Relaxed structures from a DFT study of an O vacancy near the interface of amorphous HfO2 on amorphous InGaZnO4

They can include metastable forms and reference structures, such as a clean host or a free molecule. Learned potentials proposed many of the starting structures, and made any amorphous part.

A reaction's end (Ga20HHf40In20O159Zn20, charge +1), relaxed in r2SCAN:
260
Lattice="11 0 0 0 11 0 0 0 26.3517" pbc="T T T"
O 7.891 1.045 0.04
O 6.074 8.396 0.105
In 1.736 9.31 0.251
O 4.408 5.702 0.439
O 5.191 0.081 0.455
Ga 0.885 4.337 0.711
O 3.459 8.266 0.664
In 9.545 2.162 0.889
O 10.388 5.594 0.886
Zn 5.243 2.022 0.989
O 0.22 7.963 1.123
O 7.641 9.789 1.527
Zn 6.988 7.503 1.605
O 7.195 5.432 1.69
In 4.851 9.574 1.824
O 0.749 10.302 1.849
In 1.892 1.047 1.91
In 9.705 9.566 1.863
O 0.758 2.844 1.977
O 1.857 5.369 1.98
Zn 7.277 0.605 2.064
O 3.669 2.159 2.192
Ga 9.008 5.517 2.239
In 3.653 6.602 2.204
O 6.633 2.432 2.341
O 8.798 7.465 2.304
Ga 0.667 6.771 2.478
O 9.263 0.865 2.644
O 9.234 3.667 2.642
O 5.369 7.756 2.789
O 3.206 10.451 2.831
Zn 2.965 3.779 2.9
Zn 6.192 4.217 2.893
O 1.999 7.836 3.127
O 5.853 10.871 3.396
O 4.515 4.895 3.47
O 10.469 5.937 3.643
Ga 1.617 9.623 3.583
Zn 4.232 0.943 3.715
Zn 8.147 2.462 3.843
In 0.111 3.847 3.787
O 10.341 9.304 3.93
O 1.226 0.632 4.096
O 7.666 6.003 4.532
In 9.126 7.616 4.518
In 10.192 0.392 4.595
O 2.001 4.004 4.585
In 5.789 7.199 4.764
Ga 6.837 10.393 4.846
O 6.773 3.28 5.025
O 3.673 6.833 4.964
O 7.294 8.666 4.991
O 8.167 0.693 5.23
O 10.197 2.651 5.198
O 3.738 1.74 5.392
O 2.062 9.449 5.443
In 3.647 4.818 5.56
Ga 7.263 4.822 5.885
In 2.015 0.644 6.093
Zn 5.426 2.178 6.058
Ga 2.994 8.025 6.137
O 5.971 0.099 6.336
O 5.638 5.609 6.328
O 9.914 7.541 6.477
O 10.955 10.767 6.502
O 4.753 8.481 6.73
Zn 0.384 8.826 6.767
Ga 10.623 3.079 6.943
Ga 7.726 0.997 7.083
O 0.067 4.79 7.432
O 8.332 4.913 7.391
O 1.814 7.465 7.417
Ga 4.866 10.158 7.477
O 0.985 1.948 7.617
O 3.27 4.518 7.588
Ga 9.755 6.12 7.582
O 6.448 2.267 7.703
Zn 5.544 6.966 7.736
O 3.133 10.75 7.716
O 9.178 2.19 7.764
Zn 1.732 5.638 8.088
O 8.441 10.621 8.086
In 10.385 0.423 8.445
O 7.186 7.273 8.7
O 0.576 9.57 8.844
In 7.783 3.488 8.915
O 5.726 10.422 9.062
Zn 1.999 2.304 9.176
Ga 4.183 4.55 9.269
O 4.498 6.456 9.275
O 10.242 6.701 9.328
In 7.545 9.199 9.254
Ga 2.36 10.022 9.257
Zn 5.479 1.413 9.432
O 3.911 2.693 9.56
O 6.082 4.489 10.022
O 3.616 8.92 10.007
O 2.378 5.419 10.116
Ga 10.878 8.36 10.066
O 2.135 0.488 10.299
O 7.151 1.987 10.273
O 10.067 0.958 10.421
Ga 3.135 7.158 10.549
O 9.022 3.988 10.567
In 6.313 6.602 10.564
O 9.252 9.048 10.609
Ga 9.618 5.712 10.769
O 1.308 2.778 10.963
O 1.361 7.917 11.081
O 6.475 8.78 11.099
Ga 4.909 9.863 11.085
O 5.054 0.691 11.315
In 8.271 0.662 11.342
Zn 0.624 0.62 11.561
In 3.375 1.849 11.575
Ga 1.693 4.434 11.636
O 8.173 6.434 11.639
Zn 6.715 3.35 11.699
O 10.981 5.235 11.916
O 4.529 6.76 11.899
O 3.476 3.929 12.141
In 9.844 3.231 12.41
In 8.541 8.46 12.543
O 0.242 9.958 12.56
O 4.214 9.433 12.768
O 7.903 2.187 12.881
Ga 4.431 5.237 12.901
Ga 1.031 8.341 12.957
O 8.037 10.522 13.015
O 10.754 1.576 13.206
O 6.16 4.544 13.155
O 2.627 1.037 13.335
O 2.003 6.692 13.411
O 10.363 7.497 13.422
Zn 5.494 8.251 13.452
O 1.176 3.945 13.614
Zn 7.745 5.796 13.702
O 7.195 7.632 13.851
Zn 10.224 10.732 13.932
O 9.404 4.598 14.007
Hf 0.201 5.74 14.098
Zn 3.277 10.342 14.135
Hf 1.404 2.138 14.459
Hf 7.382 0.973 14.601
O 4.197 5.496 14.741
O 1.841 8.871 14.713
O 5.629 2.27 15.062
Hf 2.963 7.158 15.226
O 4.695 8.213 15.301
Hf 5.666 4.246 15.394
O 8.926 10.882 15.373
O 0.641 0.32 15.508
O 8.403 2.359 15.71
O 7.362 5.192 15.654
O 6.053 10.834 15.7
O 1.451 5.843 15.828
H 10.069 5.979 15.779
O 2.841 2.638 15.855
O 0.056 2.786 15.948
O 3.302 10.745 16.045
Hf 9.189 4.212 16.176
Hf 4.5 1.266 16.515
Hf 9.974 1.133 16.557
Hf 5.846 9.025 16.744
Hf 1.32 9.763 16.687
O 7.542 8.072 16.902
O 2.461 7.888 17.129
O 10.796 8.201 17.099
O 5.391 4.264 17.332
Hf 1.738 3.355 17.486
O 10.897 4.488 17.543
Hf 0.78 6.527 17.663
O 10.473 10.592 17.817
O 8.339 4.637 17.926
O 5.119 7.395 17.899
O 5.824 1.457 18.021
Hf 9.043 8.752 18.135
Hf 6.749 6.091 18.16
O 9.345 2.037 18.263
O 3.439 2.261 18.258
O 2.228 10.28 18.34
O 5.109 9.909 18.495
O 2.161 5.114 18.591
O 7.979 10.421 18.563
O 0.982 2.041 18.697
Hf 3.574 8.499 19.002
Hf 5.193 3.201 19.148
O 8.127 7.169 19.182
Hf 9.881 3.848 19.281
O 10.617 6.054 19.369
Hf 9.649 0.485 19.619
O 1.637 7.681 19.57
Hf 6.306 0.248 19.745
Hf 2.546 0.839 19.686
O 5.849 5.261 19.699
O 9.999 8.813 19.968
O 6.824 2.466 20.137
O 4.538 1.253 20.36
O 8.642 4.775 20.516
Hf 1.436 5.715 20.471
O 0.473 0.151 20.592
O 4.248 7.566 20.636
O 2.978 9.893 20.587
O 9.67 2.251 20.742
O 0.457 4.014 20.745
O 4.138 3.821 20.786
O 8.123 0.173 20.921
Hf 9.279 6.697 20.918
Hf 0.773 9.107 21.033
O 2.255 1.966 21.393
O 5.986 9.913 21.419
Hf 4.707 5.697 21.605
Hf 7.564 3.496 21.701
O 0.212 6.996 21.754
O 7.903 7.822 21.842
Hf 0.364 2.215 21.884
O 2.592 5.935 22.048
Hf 4.181 9.206 22.248
Hf 4.127 2.316 22.322
O 6.551 5.169 22.274
Hf 7.898 9.768 22.385
O 10.102 9.527 22.544
O 2.082 8.687 22.579
O 4.034 0.2 22.825
O 6.17 2.394 22.842
O 8.998 5.658 22.848
O 5.109 7.366 23.067
O 4.181 4.268 23.214
O 8.719 2.89 23.251
O 0.611 0.797 23.443
O 0.413 3.382 23.514
Hf 7.269 6.708 23.549
Hf 1.544 6.983 23.499
O 8.528 0.096 23.991
O 7.265 8.747 24.105
O 3.265 2.093 24.282
Hf 9.698 4.416 24.344
Hf 10.404 10.401 24.368
O 3.973 9.242 24.488
O 6.128 0.293 24.552
Hf 7.304 1.992 24.573
O 0.11 6.009 24.611
O 2.97 6.334 24.721
Hf 4.128 0.22 24.861
O 5.908 5.829 24.875
O 0.631 8.611 24.884
Hf 1.209 2.048 24.999
Hf 4.018 4.343 25.184
O 8.499 6.325 25.253
Hf 4.607 7.411 25.32
O 8.243 3.599 25.605
O 5.579 3.045 25.708
Hf 7.281 10.017 25.783
O 10.797 0.792 25.906
O 10.752 3.336 25.917
Hf 10.159 7.261 25.876
O 9.31 9.237 25.895
O 2.272 3.676 26.002
O 2.387 0.371 26.105
Zn 6.878 4.839 26.241

A reaction's end (Ga20HHf40In20O159Zn20, charge +1), relaxed in r2SCAN:
260
Lattice="11 0 0 0 11 0 0 0 26.3517" pbc="T T T"
O 7.988 1.018 0.06
O 6.172 8.362 0.098
In 1.828 9.265 0.322
O 5.249 0.073 0.464
O 4.515 5.682 0.454
Ga 0.951 4.319 0.721
O 3.569 8.248 0.675
O 10.399 5.529 0.813
In 9.624 2.148 0.925
Zn 5.296 2.01 1.03
O 0.3 7.899 1.12
O 7.667 9.787 1.534
Zn 7.022 7.47 1.629
O 7.245 5.412 1.671
O 0.796 10.274 1.849
In 1.92 1.042 1.925
In 4.918 9.589 1.858
In 9.745 9.564 1.856
O 0.791 2.845 1.987
O 1.902 5.382 1.964
Zn 7.348 0.619 2.089
O 3.698 2.164 2.192
Ga 9.062 5.495 2.199
In 3.708 6.596 2.2
O 8.854 7.454 2.252
O 6.678 2.445 2.378
Ga 0.734 6.774 2.525
O 9.34 0.794 2.597
O 9.259 3.643 2.637
O 5.409 7.763 2.791
O 3.234 10.457 2.833
Zn 3.01 3.769 2.939
Zn 6.223 4.251 2.93
O 2.061 7.861 3.114
O 5.872 10.897 3.39
O 4.527 4.938 3.485
O 10.487 5.923 3.608
Ga 1.636 9.638 3.586
Zn 4.251 0.95 3.73
In 0.128 3.838 3.799
Zn 8.142 2.532 3.917
O 10.361 9.301 3.918
O 1.206 0.682 4.058
O 7.608 6.068 4.482
In 9.102 7.638 4.475
In 10.166 0.4 4.573
O 2.01 4.055 4.578
In 5.755 7.307 4.802
Ga 6.827 10.453 4.876
O 6.712 3.373 5.035
O 3.647 6.915 4.991
O 7.296 8.729 4.971
O 8.129 0.796 5.18
O 10.131 2.687 5.182
O 3.699 1.796 5.357
O 2.04 9.516 5.431
In 3.626 4.911 5.574
Ga 7.2 4.931 5.863
In 1.959 0.731 6.059
Zn 5.364 2.251 6.061
Ga 2.963 8.111 6.168
O 5.93 0.183 6.331
O 5.606 5.74 6.375
O 9.9 7.587 6.408
O 10.931 10.83 6.472
O 4.713 8.62 6.712
Zn 0.319 8.902 6.73
Ga 10.518 3.157 6.934
Ga 7.674 1.085 7.07
O 0.026 4.869 7.33
O 8.261 5.045 7.351
O 1.744 7.585 7.427
Ga 9.72 6.187 7.535
Ga 4.805 10.283 7.502
O 0.891 2.024 7.582
O 3.167 4.6 7.578
O 6.361 2.323 7.718
O 3.056 10.886 7.694
O 9.075 2.294 7.766
Zn 5.553 7.156 7.76
O 8.406 10.634 7.921
Zn 1.636 5.749 8.069
In 10.275 0.509 8.403
O 7.098 7.586 8.807
In 7.562 3.684 8.867
O 0.469 9.702 8.88
Zn 1.997 2.484 9.036
O 5.567 10.586 9.126
Ga 4.109 4.726 9.22
O 4.343 6.675 9.218
Ga 2.254 10.192 9.222
O 10.173 6.771 9.265
Zn 5.414 1.584 9.488
In 7.524 9.497 9.476
O 3.825 2.846 9.574
O 5.932 4.743 9.838
Ga 10.821 8.388 10.031
O 3.489 9.085 9.973
O 2.269 5.596 10.075
O 9.048 4.207 10.223
O 2.031 0.676 10.281
O 9.945 1.063 10.429
O 7.008 2.353 10.403
In 6.145 6.76 10.529
Ga 3.022 7.322 10.506
O 1.138 3.087 10.746
Ga 9.372 5.93 10.725
O 9.232 8.862 10.771
O 1.288 8.032 11.081
Ga 4.741 10.04 11.063
In 7.869 0.61 11.279
O 6.21 8.811 11.335
O 4.958 0.856 11.384
In 10.149 2.955 11.426
Zn 0.546 0.491 11.505
In 3.245 1.995 11.572
Ga 1.605 4.667 11.59
O 10.77 5.374 11.812
O 7.917 6.443 11.754
O 4.37 6.812 11.932
Zn 6.55 3.298 11.983
O 3.336 4.052 12.078
In 8.339 8.447 12.672
O 3.877 9.594 12.692
O 0.367 10.117 12.744
O 10.636 1.719 13.032
O 7.558 2.014 13.035
Ga 4.276 5.292 12.956
Ga 0.932 8.418 12.955
O 8.068 10.473 13.091
Zn 5.228 8.315 13.191
O 5.94 4.522 13.316
O 1.804 6.732 13.336
O 2.454 1.359 13.376
O 10.222 7.643 13.397
O 1 4.092 13.488
Zn 9.983 10.909 13.749
Hf 10.905 5.794 13.822
Zn 7.303 5.882 13.782
Zn 3.034 10.6 14.022
O 6.902 7.74 14.11
O 9.053 5.168 14.363
Hf 1.113 2.341 14.505
Hf 7.224 0.819 14.621
O 3.837 5.389 14.762
O 1.613 8.838 14.813
Hf 2.78 7.188 15.144
O 4.5 8.069 15.051
O 5.33 1.954 15.337
O 8.886 10.825 15.383
O 6.044 10.438 15.546
O 0.58 0.559 15.601
Hf 4.944 3.903 15.648
O 10.406 2.91 15.661
H 1.384 4.899 15.737
O 1.055 5.831 15.708
O 2.405 3.202 15.87
Hf 8.655 3.962 15.931
O 3.075 10.771 15.932
O 7.972 2.099 15.993
O 6.702 4.823 16.08
Hf 6.01 8.513 16.305
Hf 9.826 1.119 16.549
Hf 1.281 9.871 16.66
Hf 4.735 0.498 16.81
O 7.824 7.854 16.829
O 2.557 7.646 17.128
O 10.88 8.085 17.179
O 4.45 3.883 17.514
O 0.529 4.34 17.668
O 8.88 4.78 17.659
O 5.386 7.145 17.707
Hf 0.919 6.458 17.803
O 5.005 9.667 17.823
O 10.535 10.562 17.769
Hf 2.338 3.393 17.866
Hf 7.102 5.997 18.019
Hf 9.15 8.709 18.145
O 6.096 1.241 18.174
O 3.574 1.661 18.2
O 9.495 1.959 18.352
O 2.273 10.108 18.351
O 8.109 10.377 18.677
O 2.481 5.309 18.816
Hf 3.702 8.33 18.881
O 1.216 2.116 18.972
Hf 5.393 2.958 19.193
Hf 10.309 3.678 19.186
O 6.339 4.732 19.233
O 8.302 7.117 19.232
O 10.786 6.012 19.415
O 1.726 7.711 19.642
Hf 9.899 0.367 19.676
Hf 2.715 0.641 19.761
Hf 6.667 0.282 19.955
O 10.096 8.961 19.964
O 7.081 2.304 20.283
O 8.882 4.563 20.345
O 3.491 9.777 20.442
O 4.767 1.215 20.452
O 4.397 7.265 20.467
O 0.746 0.028 20.642
Hf 1.598 5.764 20.587
O 9.976 2.139 20.764
O 4.361 3.794 20.767
O 0.67 4.032 20.826
Hf 9.384 6.451 20.908
O 8.417 0.124 21.06
Hf 0.787 9.009 21.085
O 2.489 1.884 21.444
O 6.234 9.818 21.438
Hf 7.81 3.511 21.733
Hf 4.727 5.648 21.719
O 0.267 6.971 21.813
Hf 0.607 2.202 21.907
O 8.158 7.702 21.9
O 6.653 5.185 22.098
O 2.687 5.919 22.203
Hf 4.367 9.191 22.239
Hf 4.311 2.267 22.355
Hf 8.124 9.646 22.436
O 2.263 8.668 22.506
O 10.268 9.455 22.615
O 4.214 0.136 22.833
O 9.027 5.368 22.757
O 6.343 2.432 22.889
O 5.212 7.328 23.044
O 8.902 2.773 23.287
O 4.274 4.216 23.255
O 0.745 0.759 23.476
Hf 7.359 6.632 23.524
O 0.581 3.351 23.554
Hf 1.653 7.039 23.587
O 8.646 0.009 24.043
O 7.358 8.671 24.108
O 3.396 2.025 24.309
Hf 9.825 4.343 24.376
Hf 10.54 10.392 24.433
O 4.078 9.19 24.493
O 6.233 0.265 24.576
Hf 7.449 1.936 24.576
O 0.194 5.998 24.582
O 5.994 5.776 24.849
O 3.053 6.333 24.785
Hf 4.228 0.164 24.899
O 0.755 8.6 24.915
Hf 1.335 2.004 25.03
O 8.62 6.274 25.14
Hf 4.102 4.316 25.233
Hf 4.724 7.388 25.341
O 8.33 3.569 25.601
O 5.658 3.047 25.766
Hf 7.377 9.982 25.796
O 10.904 0.76 25.943
O 10.851 3.275 25.925
Hf 10.232 7.22 25.876
O 9.404 9.197 25.926
O 2.364 3.645 26.036
O 2.475 0.318 26.12
Zn 6.909 4.742 26.256
